Relaxed point defects in SbCsLa2Te2 (P-3m1)

Each is one defect in a periodic cell, named by the atoms that it adds and removes. Nearby atoms may have rearranged, and its site needn't be the most stable one. Unless it was free, the lattice is the bulk crystal's, which may come from another functional.

Te in place of one La atom (Cs9La17Sb9Te19, charge -1), loosely relaxed in r2SCAN+rVV10:
54
Lattice="-14.0405 0 0 -7.0203 -12.1594 0 -7.0203 4.0531 12.6651" pbc="T T T"
Sb -11.697 -12.153 0.014
Sb -16.4 -12.142 0.018
Sb -14.019 -8.102 0.013
Sb -9.516 -8.054 0.027
Sb -18.526 -7.976 0.025
Sb -11.684 -4.052 0.01
Sb -7.016 -4.072 0.019
Sb -16.371 -4.041 0.018
Sb -14.091 -0.2 0.019
Te -7.016 -9.476 0.539
La -14.037 -5.397 1.886
La -7.027 -1.352 1.886
La -16.38 -9.478 1.98
La -11.709 -9.507 1.996
La -9.315 -5.391 1.995
La -4.705 -5.387 1.983
La -11.674 -1.318 1.989
La -2.391 -1.33 1.997
Te -14.053 -10.852 3.702
Te -18.651 -10.839 3.659
Te -9.45 -10.849 3.687
Te -16.346 -6.73 3.694
Te -11.72 -6.737 3.683
Te -7.017 -6.672 3.671
Te -14.039 -2.718 3.687
Te -9.339 -2.681 3.693
Te -4.728 -2.682 3.7
Cs -23.35 -8.129 6.285
Cs -18.77 -8.132 6.282
Cs -14.031 -8.143 6.34
Cs -16.406 -4.028 6.342
Cs -11.677 -4.037 6.342
Cs -14.039 0.075 6.279
Cs -21.073 -4.053 6.381
Cs -18.723 0.002 6.393
Cs -9.386 0.004 6.372
Te -23.426 -5.427 9.042
Te -18.708 -5.42 9.029
Te -14.047 -5.409 8.951
Te -21.057 -1.358 8.985
Te -16.342 -1.354 9.044
Te -11.729 -1.352 9.035
Te -18.704 2.74 9.047
Te -14.034 2.705 9.043
Te -9.369 2.712 9.026
La -23.367 -2.682 10.743
La -18.739 -2.679 10.75
La -21.046 1.312 10.743
La -25.807 -6.707 10.838
La -21.066 -6.749 10.807
La -16.352 -6.744 10.796
La -14.027 -2.766 10.823
La -11.697 1.347 10.812
La -16.372 1.358 10.81

Te in place of one La atom (Cs9La17Sb9Te19, charge -3), loosely relaxed in r2SCAN+rVV10:
54
Lattice="-14.0405 0 0 -7.0203 -12.1594 0 -7.0203 4.0531 12.6651" pbc="T T T"
Sb -11.673 -4.066 0.002
Sb -7.013 -4.069 0.003
Sb -2.364 -4.067 0.012
Sb -14.072 -0.178 0.028
Sb -9.354 -0.015 0.016
Sb -4.71 -0.022 0.012
Te -7.003 -8.644 0.601
La -9.286 -5.517 1.922
La -4.747 -5.504 1.933
La -14.04 -5.416 1.852
La -7.027 -1.399 1.894
La -11.724 -1.32 1.926
La -2.335 -1.321 1.925
La -16.34 -9.521 1.98
La -11.742 -9.525 1.977
Te -9.377 -2.752 3.635
Te -4.686 -2.746 3.642
Te -18.618 -10.861 3.668
Te -14.043 -10.909 3.74
Te -9.476 -10.865 3.685
Te -16.346 -6.755 3.689
Te -11.74 -6.754 3.683
Te -14.044 -2.747 3.684
Te -7.029 -6.558 3.865
Cs -14.042 0.085 6.236
Cs -23.385 -8.151 6.289
Cs -18.75 -8.151 6.289
Cs -16.402 -4.054 6.338
Cs -11.675 -4.058 6.334
Cs -14.04 -8.156 6.358
Cs -7.025 -3.961 6.393
Cs -18.706 -0.038 6.381
Cs -9.38 -0.042 6.376
Te -21.068 -1.294 8.947
Te -23.442 -5.444 9.017
Te -18.696 -5.442 9.015
Te -14.039 -5.416 8.971
Te -16.34 -1.335 8.999
Te -11.742 -1.339 8.988
Te -14.04 2.701 9.022
Te -9.377 2.738 9.034
Te -18.703 2.751 9.045
La -23.353 -2.641 10.686
La -18.771 -2.649 10.693
La -21.072 -6.74 10.788
La -14.034 -2.747 10.837
La -11.691 1.347 10.8
La -21.058 1.37 10.795
La -16.389 1.354 10.802
La -25.84 -6.703 10.939
La -16.306 -6.713 10.918
Sb -25.3 -4.002 12.629
Sb -16.824 -4.03 12.636
Sb -21.067 -4.054 12.659

Te in place of one La atom (Cs9La17Sb9Te19, charge -2, atomic moments summing to 0.5 μB), loosely relaxed in r2SCAN+rVV10:
54
Lattice="-14.0405 0 0 -7.0203 -12.1594 0 -7.0203 4.0531 12.6651" pbc="T T T"
Sb -14.041 -8.097 0.005
Sb -9.681 -8.069 0.002
Sb -18.372 -8.02 0.002
Sb -7.021 -4.086 0.021
Sb -11.69 -4.041 0.001
Sb -2.348 -4.044 0.005
Sb -14.083 -0.143 0.018
Sb -9.361 0 0.015
Sb -4.702 -0.006 0.007
Te -6.97 -9.12 0.509
La -14.042 -5.399 1.863
La -7.025 -1.373 1.885
La -2.362 -1.312 1.947
La -16.347 -9.506 1.987
La -11.732 -9.509 1.979
La -9.339 -5.426 1.958
La -4.705 -5.415 1.965
La -11.702 -1.304 1.951
Te -14.041 -10.894 3.73
Te -9.46 -10.853 3.677
Te -18.633 -10.848 3.67
Te -16.341 -6.741 3.694
Te -11.742 -6.743 3.689
Te -7.03 -6.631 3.703
Te -14.046 -2.721 3.674
Te -9.362 -2.701 3.662
Te -4.701 -2.696 3.675
Cs -14.039 -8.166 6.344
Cs -23.363 -8.129 6.276
Cs -18.772 -8.128 6.276
Cs -16.402 -4.031 6.338
Cs -11.685 -4.037 6.336
Cs -14.042 0.077 6.26
Cs -7.031 -4.012 6.376
Cs -18.694 -0.018 6.394
Cs -9.395 -0.02 6.382
Te -23.43 -5.428 9.014
Te -18.714 -5.423 9.012
Te -14.045 -5.423 8.961
Te -16.323 -1.355 9.035
Te -11.76 -1.358 9.029
Te -21.062 -1.316 8.964
Te -18.698 2.746 9.041
Te -14.044 2.707 9.028
Te -9.385 2.726 9.03
La -23.358 -2.652 10.706
La -18.752 -2.657 10.722
La -21.074 -6.739 10.795
La -16.353 -6.722 10.846
La -16.38 1.349 10.803
La -11.708 1.343 10.804
La -21.054 1.365 10.768
La -25.804 -6.698 10.878
La -14.036 -2.805 10.881

Sb in place of one Cs atom (Cs8La18Sb10Te18, charge +2), relaxed in r2SCAN+rVV10:
54
Lattice="-14.0405 0 0 -7.0203 -12.1594 0 -7.0203 4.0531 12.6651" pbc="T T T"
La -16.41 -9.477 1.918
La -11.669 -9.478 1.916
La -7.015 -9.489 1.889
La -14.038 -5.368 1.908
La -9.362 -5.41 1.877
La -4.672 -5.406 1.882
La -11.718 -1.34 1.882
La -7.014 -1.346 1.878
La -2.311 -1.34 1.884
Te -18.739 -10.831 3.63
Te -14.037 -10.798 3.611
Te -9.33 -10.823 3.62
Te -16.366 -6.758 3.61
Te -11.705 -6.758 3.608
Te -7.017 -6.754 3.599
Te -14.03 -2.672 3.632
Te -9.35 -2.703 3.595
Te -4.677 -2.699 3.601
Cs -9.369 -8.128 6.248
Cs -11.709 -4.057 6.25
Cs -18.713 -8.124 6.254
Cs -14.037 -8.106 6.324
Cs -7.012 -4.055 6.28
Cs -16.36 -4.049 6.259
Cs -9.358 0.008 6.25
Cs -4.662 0.013 6.257
Sb -14.003 -0.014 7.596
Te -11.824 -1.279 8.901
Te -16.21 -1.248 8.879
Te -14.043 2.521 8.886
Te -23.377 -5.399 8.982
Te -18.732 -5.4 8.986
Te -14.034 -5.356 8.986
Te -21.052 -1.376 8.986
Te -18.676 2.676 8.988
Te -9.401 2.674 8.986
La -25.743 -6.761 10.727
La -16.367 -6.761 10.729
La -21.057 1.355 10.727
La -21.055 -6.694 10.806
La -23.344 -2.737 10.804
La -18.771 -2.742 10.808
La -14.04 -2.79 10.894
La -16.452 1.392 10.892
La -11.626 1.393 10.89
Sb -23.38 -8.081 12.624
Sb -18.723 -8.083 12.629
Sb -14.034 -8.108 12.617
Sb -25.708 -4.055 12.629
Sb -21.054 -4.055 12.639
Sb -16.401 -4.057 12.627
Sb -23.38 -0.023 12.63
Sb -18.73 -0.029 12.622
Sb -14.032 0 12.605

Sb in place of one Cs atom (Cs8La18Sb10Te18, charge -2), loosely relaxed in r2SCAN+rVV10:
54
Lattice="-14.0405 0 0 -7.0203 -12.1594 0 -7.0203 4.0531 12.6651" pbc="T T T"
Sb -18.729 -8.133 0.04
Sb -9.329 -8.131 0.04
Sb -16.382 -4.083 0.031
Sb -11.69 -4.048 0.037
Sb -9.371 -0.012 0.038
Sb -4.685 -0.013 0.03
Sb -7.018 -4.071 0.067
La -16.327 -9.441 1.85
La -11.772 -9.428 1.821
La -14.038 -5.515 1.814
La -9.37 -5.428 1.936
La -4.668 -5.434 1.929
La -7.022 -1.346 1.926
La -21.034 -9.603 2.027
La -11.791 -1.287 2.022
La -2.276 -1.339 2.016
Te -14.025 -10.824 3.695
Te -18.469 -10.677 3.685
Te -9.579 -10.475 3.664
Te -16.374 -6.752 3.696
Te -11.701 -6.769 3.681
Te -7.013 -6.783 3.688
Te -13.845 -3.09 3.654
Te -9.366 -2.703 3.687
Te -4.704 -2.729 3.682
Sb -14.695 -0.41 4.491
Cs -16.281 -3.875 6.338
Cs -18.52 -0.029 6.347
Cs -18.759 -8.183 6.395
Cs -23.335 -8.133 6.432
Cs -14.037 -8.123 6.351
Cs -21.051 -4.068 6.353
Cs -11.684 -4.007 6.423
Cs -9.43 -0.022 6.394
Te -23.395 -5.418 9.036
Te -18.696 -5.413 9.01
Te -14.044 -5.421 9.043
Te -21.041 -1.366 9.015
Te -11.737 -1.351 9.066
Te -16.338 -1.332 9.094
Te -14.039 2.631 9.067
Te -18.722 2.684 9.052
Te -9.352 2.686 9.067
La -25.739 -6.767 10.823
La -21.045 -6.824 10.778
La -16.38 -6.761 10.827
La -23.437 -2.683 10.783
La -18.664 -2.692 10.788
La -14.034 -2.717 10.83
La -21.054 1.323 10.829
La -16.381 1.34 10.845
La -11.697 1.332 10.838
Sb -21.062 -4.077 12.579
Sb -21.055 4.034 12.65

Sb in place of one Cs atom (Cs8La18Sb10Te18, charge +1, atomic moments summing to 0.5 μB), relaxed in r2SCAN+rVV10:
54
Lattice="-14.0405 0 0 -7.0203 -12.1594 0 -7.0203 4.0531 12.6651" pbc="T T T"
La -16.409 -9.478 1.895
La -11.666 -9.474 1.896
La -7.015 -9.493 1.874
La -14.035 -5.37 1.893
La -9.36 -5.41 1.873
La -4.668 -5.411 1.871
La -11.72 -1.342 1.869
La -7.014 -1.344 1.871
La -2.308 -1.341 1.869
Te -18.731 -10.827 3.608
Te -14.036 -10.8 3.616
Te -9.338 -10.823 3.605
Te -16.368 -6.759 3.615
Te -11.697 -6.754 3.619
Te -7.012 -6.759 3.595
Te -14.032 -2.678 3.615
Te -9.352 -2.701 3.596
Te -4.673 -2.703 3.593
Cs -18.719 -8.152 6.247
Cs -9.341 -8.158 6.244
Cs -16.346 -4.029 6.248
Cs -11.727 -4.019 6.245
Cs -9.39 0.012 6.246
Cs -4.638 0.007 6.247
Cs -14.033 -8.108 6.316
Cs -7.011 -4.057 6.285
Sb -14.032 -0.001 8.013
Te -16.443 -1.388 8.916
Te -11.626 -1.368 8.927
Te -14.02 2.768 8.926
Te -23.393 -5.406 8.977
Te -18.724 -5.409 8.979
Te -14.034 -5.362 8.982
Te -21.057 -1.364 8.98
Te -18.676 2.676 8.983
Te -9.389 2.677 8.982
La -25.744 -6.762 10.725
La -16.373 -6.76 10.723
La -21.055 1.351 10.724
La -21.063 -6.693 10.8
La -23.343 -2.745 10.796
La -18.769 -2.738 10.803
La -14.039 -2.727 10.815
La -16.398 1.359 10.818
La -11.667 1.368 10.825
Sb -23.389 -8.104 12.616
Sb -18.718 -8.098 12.623
Sb -14.035 -8.109 12.602
Sb -16.377 -4.052 12.618
Sb -11.692 -4.051 12.617
Sb -18.713 -0.011 12.617
Sb -14.032 -0.001 12.619
Sb -9.35 -0.012 12.622
Sb -21.052 -4.052 12.655

Sb in place of one Cs atom (Cs8La18Sb10Te18, charge -1, atomic moments summing to 0.5 μB), loosely relaxed in r2SCAN+rVV10:
54
Lattice="-14.0405 0 0 -7.0203 -12.1594 0 -7.0203 4.0531 12.6651" pbc="T T T"
Sb -18.724 -8.127 0.045
Sb -9.348 -8.129 0.038
Sb -16.374 -4.062 0.048
Sb -11.698 -4.06 0.038
Sb -9.366 -0.016 0.043
Sb -7.016 -4.07 0.069
Sb -4.666 -0.017 0.05
La -11.777 -9.422 1.834
La -14.035 -5.525 1.824
La -7.013 -9.553 1.938
La -16.347 -9.456 1.873
La -9.364 -5.422 1.936
La -4.668 -5.425 1.938
La -7.019 -1.357 1.939
La -11.769 -1.327 1.941
La -2.25 -1.323 1.986
Te -14.03 -10.823 3.697
Te -18.572 -10.731 3.706
Te -9.565 -10.565 3.694
Te -16.375 -6.761 3.699
Te -11.698 -6.769 3.686
Te -7.015 -6.797 3.675
Te -13.919 -3.047 3.689
Te -9.384 -2.699 3.683
Te -4.651 -2.7 3.683
Sb -14.4 -0.252 4.43
Cs -21.051 -4.067 6.339
Cs -18.766 -8.174 6.4
Cs -23.337 -8.138 6.425
Cs -14.039 -8.12 6.36
Cs -11.684 -4.006 6.426
Cs -16.323 -3.944 6.387
Cs -18.595 -0.025 6.386
Cs -9.429 -0.027 6.398
Te -23.388 -5.417 9.044
Te -18.714 -5.413 9.026
Te -21.052 -1.376 9.028
Te -14.042 -5.418 9.056
Te -16.346 -1.342 9.083
Te -11.733 -1.349 9.075
Te -14.038 2.637 9.071
Te -18.719 2.686 9.059
Te -9.358 2.683 9.062
La -25.731 -6.764 10.811
La -21.048 -6.827 10.782
La -16.389 -6.766 10.81
La -23.44 -2.685 10.785
La -18.674 -2.694 10.782
La -14.038 -2.71 10.825
La -21.058 1.321 10.81
La -16.374 1.332 10.831
La -11.702 1.332 10.833
Sb -21.075 -4.085 12.603
Sb -7.014 4.036 12.625

Cs in place of one Te atom (Cs10La18Sb9Te17, charge +3), relaxed in r2SCAN+rVV10:
54
Lattice="-14.0405 0 0 -7.0203 -12.1594 0 -7.0203 4.0531 12.6651" pbc="T T T"
Sb -21.027 -12.142 0.05
Sb -11.702 -12.139 0.025
Sb -16.366 -4.061 0.029
Sb -7.037 -4.06 0.028
Sb -16.422 -12.131 0.066
Sb -18.718 -8.149 0.059
La -16.09 -9.286 1.581
La -7.291 -9.298 1.594
La -11.699 -1.676 1.584
La -11.696 -9.471 1.935
La -14.056 -5.39 1.936
La -9.347 -5.392 1.936
La -4.682 -5.409 1.903
La -7.026 -1.343 1.903
La -2.335 -1.343 1.902
Te -14.182 -10.767 3.647
Te -9.213 -10.77 3.649
Te -6.984 -6.891 3.646
Te -11.703 -6.749 3.644
Te -13.936 -2.583 3.648
Te -9.461 -2.592 3.645
Cs -18.685 -10.805 3.743
Te -16.43 -6.899 3.651
Te -4.681 -2.697 3.658
Cs -16.338 -4.072 6.287
Cs -7.06 -4.073 6.29
Cs -4.677 0.049 6.289
Cs -14.008 -8.082 6.363
Cs -9.396 -8.085 6.363
Cs -11.702 -4.088 6.363
Cs -18.729 -7.96 6.461
Cs -14.165 -0.066 6.46
Cs -9.223 -0.075 6.461
Te -23.381 -5.392 9.048
Te -18.723 -5.427 8.991
Te -14.061 -5.393 9.044
Te -21.077 -1.344 8.994
Te -16.355 -1.336 8.995
Te -11.697 -1.335 9.023
Te -14.029 2.696 9.025
Te -9.374 2.698 9.022
Te -18.721 2.676 9.051
La -18.71 -2.701 10.614
La -21.038 -6.767 10.749
La -25.742 -6.754 10.763
La -16.398 -6.769 10.753
La -23.401 -2.674 10.752
La -14.031 -2.678 10.752
La -21.087 1.344 10.752
La -16.355 1.347 10.753
La -11.7 1.353 10.827
Sb -20.923 -3.971 12.586
Sb -16.505 -3.978 12.593
Sb -18.723 -0.153 12.588

Cs in place of one Sb atom (Cs10La18Sb8Te18, charge +4), relaxed in r2SCAN+rVV10:
54
Lattice="-14.0405 0 0 -7.0203 -12.1594 0 -7.0203 4.0531 12.6651" pbc="T T T"
Sb -16.455 -12.158 -0.001
Cs -21.053 -12.146 0.004
Sb -18.757 -8.181 0.001
Sb -9.316 -8.177 0.001
Sb -14.036 -8.106 0.006
Sb -11.736 -3.986 0
La -4.671 -5.41 1.85
La -16.368 -9.452 1.908
La -11.703 -9.455 1.909
La -14.037 -5.41 1.907
La -9.369 -5.412 1.852
La -7.017 -1.342 1.851
La -7.013 -9.089 2.116
La -11.377 -1.533 2.113
La -2.655 -1.536 2.107
Te -18.826 -10.872 3.494
Te -9.236 -10.876 3.489
Te -14.036 -2.566 3.489
Te -14.039 -10.836 3.638
Te -16.401 -6.739 3.633
Te -11.68 -6.743 3.634
Te -7.019 -6.573 3.759
Te -9.198 -2.796 3.756
Te -4.83 -2.791 3.757
Cs -18.672 -8.18 6.333
Cs -9.405 -8.186 6.33
Cs -14.042 -8.109 6.319
Cs -16.287 -4.054 6.33
Cs -11.791 -4.052 6.33
Cs -21.056 -4.048 6.334
Cs -14.036 0 6.346
Cs -18.67 0.075 6.33
Cs -9.403 0.074 6.334
Te -23.245 -5.317 8.903
Te -18.876 -5.311 8.909
Te -21.055 -1.529 8.913
Te -16.399 -1.37 9.03
Te -11.673 -1.368 9.028
Te -14.04 2.732 9.028
Te -14.042 -5.544 9.173
Te -18.839 2.765 9.173
Te -9.249 2.764 9.173
La -25.42 -6.574 10.551
La -16.698 -6.576 10.552
La -21.061 0.988 10.558
La -21.058 -6.762 10.814
La -23.405 -2.699 10.814
La -18.709 -2.698 10.818
La -14.035 -2.7 10.752
La -16.373 1.345 10.755
La -11.711 1.343 10.755
Sb -14.042 -0.004 12.659
Sb -9.322 0.068 12.662
Sb -11.624 4.051 12.663

Cs in place of one La atom (Cs10La17Sb9Te18, charge -2), relaxed in r2SCAN+rVV10:
54
Lattice="-14.0405 0 0 -7.0203 -12.1594 0 -7.0203 4.0531 12.6651" pbc="T T T"
La -14.042 -5.403 1.836
La -16.399 -9.469 1.882
La -11.683 -9.469 1.883
La -9.343 -5.406 1.878
La -4.704 -5.416 1.877
La -7.018 -1.35 1.88
La -11.694 -1.332 1.879
La -2.343 -1.324 1.88
Cs -21.063 -9.46 2.213
Te -14.04 -10.804 3.618
Te -16.366 -6.742 3.632
Te -11.713 -6.74 3.633
Te -14.038 -2.714 3.632
Te -9.354 -2.697 3.623
Te -4.68 -2.701 3.62
Te -7.022 -6.352 3.829
Te -11.351 1.152 3.832
Te -2.688 1.154 3.838
Cs -18.737 -8.113 6.269
Cs -14.041 -8.126 6.304
Cs -9.343 -8.114 6.264
Cs -16.4 -4.039 6.304
Cs -11.683 -4.04 6.305
Cs -14.041 0.021 6.271
Cs -7.019 -3.879 6.402
Cs -9.207 -0.083 6.401
Cs -4.835 -0.086 6.4
Te -23.408 -5.424 8.983
Te -18.717 -5.425 8.986
Te -14.042 -5.402 8.984
Te -16.366 -1.348 8.982
Te -11.721 -1.347 8.98
Te -18.711 2.72 8.975
Te -14.044 2.701 8.984
Te -9.374 2.719 8.984
Te -21.055 -1.354 9.067
La -21.064 -6.752 10.756
La -25.769 -6.74 10.812
La -16.356 -6.737 10.81
La -23.413 -2.706 10.764
La -18.71 -2.711 10.768
La -14.045 -2.731 10.812
La -11.697 1.349 10.754
La -21.062 1.362 10.765
La -16.392 1.351 10.752
Sb -23.392 -8.108 12.631
Sb -18.729 -8.108 12.63
Sb -21.061 -4.064 12.646
Sb -16.461 -4.002 12.597
Sb -11.62 -4.005 12.591
Sb -18.712 0.005 12.644
Sb -14.042 0.014 12.628
Sb -9.372 0.01 12.647
Sb -21.058 3.96 12.596

La in place of one Te atom (Cs9La19Sb9Te17, charge +1, atomic moments summing to 0.8 μB), loosely relaxed in r2SCAN+rVV10:
54
Lattice="-14.0405 0 0 -7.0203 -12.1594 0 -7.0203 4.0531 12.6651" pbc="T T T"
Sb -11.73 -12.117 0.016
Sb -9.348 -8.116 0.045
Sb -7.073 -4.055 0.027
Sb -2.372 -4.033 0.026
Sb -9.387 0.026 0.12
La -16.302 -9.19 1.696
La -11.904 -1.532 1.716
La -7.018 -9.454 1.869
La -11.71 -9.425 1.905
La -14.078 -5.382 1.924
La -9.398 -5.407 1.911
La -4.714 -5.376 1.916
La -6.919 -1.404 1.852
La -2.383 -1.326 1.913
La -10.114 0.459 3.227
Te -14.126 -10.792 3.678
Te -9.343 -10.769 3.666
Te -7.052 -6.778 3.665
Te -16.428 -6.702 3.697
Te -11.733 -6.735 3.682
Te -14.12 -2.685 3.695
Te -4.704 -2.682 3.711
Te -9.427 -2.618 3.675
Cs -18.753 -8.118 6.334
Cs -7.078 -4.064 6.349
Cs -14.036 0.043 6.332
Cs -14.075 -8.077 6.365
Cs -9.411 -8.081 6.372
Cs -16.409 -4.033 6.381
Cs -11.754 -4.034 6.361
Cs -4.681 0.058 6.353
Cs -9.269 -0.05 6.618
Te -18.764 -5.405 9.013
Te -14.062 -5.395 9.046
Te -21.04 -1.358 9.05
Te -16.381 -1.301 9.014
Te -11.749 -1.326 9.035
Te -14.077 2.724 9.048
Te -9.409 2.725 9.042
Te -23.453 -5.388 9.061
Te -18.756 2.743 9.072
La -21.094 -6.734 10.788
La -16.416 -6.733 10.78
La -23.437 -2.669 10.797
La -18.681 -2.716 10.761
La -14.074 -2.688 10.786
La -21.112 1.364 10.79
La -16.41 1.372 10.793
La -11.738 1.366 10.81
La -25.788 -6.721 10.856
Sb -21.005 -3.975 12.627
Sb -18.758 -0.062 12.637
Sb -14.142 -8.085 12.659
Sb -11.76 -3.969 12.664

La in place of one Te atom (Cs9La19Sb9Te17, charge +3, atomic moments summing to 1 μB), loosely relaxed in r2SCAN+rVV10:
54
Lattice="-14.0405 0 0 -7.0203 -12.1594 0 -7.0203 4.0531 12.6651" pbc="T T T"
Sb -20.974 -12.107 0.131
Sb -16.37 -4.06 0.06
Sb -7.029 -4.059 0.059
Sb -4.682 0.018 0.058
Sb -16.481 -12.092 0.157
Sb -18.718 -8.231 0.158
La -15.965 -9.212 1.718
La -7.43 -9.206 1.723
La -11.691 -1.827 1.716
La -7.02 -1.348 1.949
La -2.34 -1.348 1.946
La -11.693 -9.458 1.956
La -14.042 -5.39 1.955
La -9.356 -5.396 1.955
La -4.679 -5.403 1.95
La -18.77 -10.843 2.116
Te -14.081 -10.794 3.702
Te -9.305 -10.796 3.706
Te -16.393 -6.794 3.707
Te -7.012 -6.782 3.706
Te -11.701 -6.747 3.677
Te -14.005 -2.654 3.706
Te -9.384 -2.675 3.704
Te -4.679 -2.699 3.682
Cs -21.066 -4.051 6.349
Cs -16.368 -4.048 6.35
Cs -23.43 -8.082 6.394
Cs -18.724 -8.114 6.393
Cs -14.007 -8.084 6.399
Cs -11.699 -4.084 6.395
Cs -18.717 0.009 6.353
Cs -14.037 0.008 6.407
Cs -9.369 0.004 6.391
Te -18.725 -5.459 9.005
Te -21.114 -1.325 9.015
Te -16.323 -1.315 9.023
Te -23.366 -5.381 9.067
Te -14.069 -5.38 9.071
Te -11.696 -1.359 9.084
Te -18.715 2.659 9.074
Te -14.044 2.705 9.084
Te -9.358 2.703 9.081
La -18.712 -2.698 10.569
La -25.737 -6.753 10.677
La -21.031 -6.758 10.788
La -16.403 -6.759 10.792
La -23.391 -2.674 10.795
La -14.037 -2.675 10.804
La -21.079 1.338 10.796
La -16.355 1.344 10.807
La -11.699 1.353 10.854
Sb -20.892 -3.952 12.582
Sb -16.545 -3.958 12.575
Sb -18.724 -0.192 12.572

La in place of one Te atom (Cs9La19Sb9Te17, charge +5), loosely relaxed in r2SCAN+rVV10:
54
Lattice="-14.0405 0 0 -7.0203 -12.1594 0 -7.0203 4.0531 12.6651" pbc="T T T"
Sb -16.368 -4.062 0.085
Sb -7.032 -4.058 0.091
Sb -4.679 0.017 0.081
Sb -20.94 -12.086 0.22
Sb -16.499 -12.083 0.234
Sb -18.715 -8.25 0.231
La -15.831 -9.144 1.744
La -7.573 -9.143 1.724
La -11.704 -1.974 1.717
La -18.718 -10.8 1.975
La -11.694 -9.466 1.981
La -14.056 -5.395 1.988
La -9.344 -5.397 1.991
La -4.677 -5.378 1.991
La -6.992 -1.36 1.992
La -2.362 -1.364 1.983
Te -14.088 -10.793 3.727
Te -9.287 -10.799 3.718
Te -16.409 -6.819 3.735
Te -6.994 -6.829 3.721
Te -11.701 -6.746 3.683
Te -4.675 -2.702 3.729
Te -13.992 -2.638 3.717
Te -9.413 -2.643 3.711
Cs -23.438 -8.089 6.42
Cs -18.727 -8.149 6.414
Cs -14.001 -8.08 6.43
Cs -16.342 -4.063 6.368
Cs -11.703 -4.082 6.422
Cs -7.054 -4.065 6.359
Cs -18.71 0.032 6.373
Cs -14.011 0.022 6.413
Cs -9.392 0.026 6.411
Te -18.721 -5.486 8.998
Te -21.136 -1.308 9.004
Te -16.303 -1.306 9.017
Te -23.364 -5.383 9.117
Te -14.071 -5.377 9.125
Te -11.699 -1.356 9.109
Te -18.719 2.658 9.131
Te -14.043 2.706 9.111
Te -9.356 2.709 9.111
La -18.722 -2.702 10.486
La -25.735 -6.751 10.672
La -21.006 -6.763 10.787
La -16.424 -6.763 10.792
La -23.385 -2.652 10.79
La -14.047 -2.65 10.799
La -21.098 1.319 10.793
La -16.335 1.325 10.795
La -11.699 1.351 10.871
Sb -20.852 -3.929 12.559
Sb -16.6 -3.919 12.557
Sb -18.719 -0.255 12.56

La in place of one Te atom (Cs9La19Sb9Te17, charge -1), relaxed in r2SCAN+rVV10:
54
Lattice="-14.0405 0 0 -7.0203 -12.1594 0 -7.0203 4.0531 12.6651" pbc="T T T"
Sb -11.706 -12.145 0.024
Sb -16.371 -4.058 0.023
Sb -7.038 -4.056 0.031
Sb -14.055 -8.111 0.057
Sb -9.324 -8.125 0.07
Sb -11.702 -4.019 0.057
La -16.518 -9.533 1.742
La -20.834 -9.594 1.796
La -11.711 -1.137 1.755
La -11.689 -9.477 1.944
La -14.054 -5.383 1.94
La -9.349 -5.392 1.949
La -4.684 -5.443 1.89
La -7.063 -1.323 1.89
La -2.31 -1.327 1.892
La -18.662 -10.809 3.395
Te -4.69 -2.697 3.62
Te -14.134 -10.799 3.677
Te -9.271 -10.811 3.68
Te -16.428 -6.834 3.673
Te -11.704 -6.75 3.696
Te -6.983 -6.832 3.662
Te -13.996 -2.608 3.679
Te -9.424 -2.608 3.667
Cs -23.382 -8.121 6.337
Cs -14.063 -8.112 6.342
Cs -16.379 -4.054 6.291
Cs -7.033 -4.062 6.287
Cs -11.707 -4.03 6.343
Cs -4.678 0.011 6.288
Cs -18.725 -8.017 6.421
Cs -14.092 -0.029 6.416
Cs -9.291 -0.041 6.444
Te -23.384 -5.395 8.981
Te -18.724 -5.357 9.012
Te -14.062 -5.391 8.993
Te -21.008 -1.382 9.01
Te -16.412 -1.372 9.009
Te -11.704 -1.322 9.002
Te -18.723 2.683 8.988
Te -14.017 2.69 8.997
Te -9.396 2.687 8.996
La -25.74 -6.749 10.743
La -21.059 -6.738 10.788
La -16.389 -6.74 10.792
La -23.39 -2.705 10.785
La -14.056 -2.709 10.802
La -21.057 1.343 10.782
La -16.395 1.345 10.789
La -11.71 1.351 10.804
La -18.71 -2.701 10.882
Sb -23.349 -8.129 12.537
Sb -14.1 -8.14 12.536
Sb -11.693 -3.988 12.542

La in place of one Te atom (Cs9La19Sb9Te17, charge -3), relaxed in r2SCAN+rVV10:
54
Lattice="-14.0405 0 0 -7.0203 -12.1594 0 -7.0203 4.0531 12.6651" pbc="T T T"
Sb -11.698 -12.143 0.01
Sb -16.363 -4.059 0.015
Sb -7.025 -4.058 0.016
Sb -14.067 -8.115 0.069
Sb -9.337 -8.124 0.051
Sb -11.708 -4.006 0.061
La -20.854 -9.581 1.741
La -16.559 -9.565 1.749
La -11.7 -1.109 1.757
La -11.676 -9.473 1.918
La -14.041 -5.401 1.925
La -9.334 -5.41 1.919
La -4.683 -5.42 1.859
La -7.011 -1.35 1.866
La -2.315 -1.325 1.873
La -18.729 -10.803 3.409
Te -9.406 -2.608 3.648
Te -14.134 -10.821 3.659
Te -9.261 -10.808 3.689
Te -16.438 -6.827 3.664
Te -6.973 -6.837 3.654
Te -11.71 -6.74 3.726
Te -4.674 -2.699 3.658
Te -14.001 -2.611 3.674
Cs -23.378 -8.107 6.321
Cs -14.07 -8.136 6.318
Cs -16.371 -4.06 6.306
Cs -7.028 -4.056 6.288
Cs -11.685 -4.009 6.322
Cs -4.689 0.009 6.291
Cs -9.283 -0.036 6.444
Cs -18.722 -7.992 6.451
Cs -14.131 -0.06 6.458
Te -23.378 -5.395 8.984
Te -14.036 -5.405 8.951
Te -18.719 -5.346 9.024
Te -21.015 -1.381 9.014
Te -16.427 -1.376 9.024
Te -11.697 -1.334 8.99
Te -18.713 2.677 8.967
Te -14.03 2.697 9.001
Te -9.374 2.695 8.99
La -25.759 -6.748 10.761
La -21.06 -6.737 10.806
La -16.377 -6.733 10.818
La -23.406 -2.694 10.802
La -14.06 -2.718 10.824
La -16.401 1.341 10.807
La -21.065 1.353 10.799
La -11.702 1.356 10.827
La -18.721 -2.697 10.913
Sb -23.343 -8.136 12.547
Sb -14.098 -8.141 12.542
Sb -11.695 -3.985 12.548
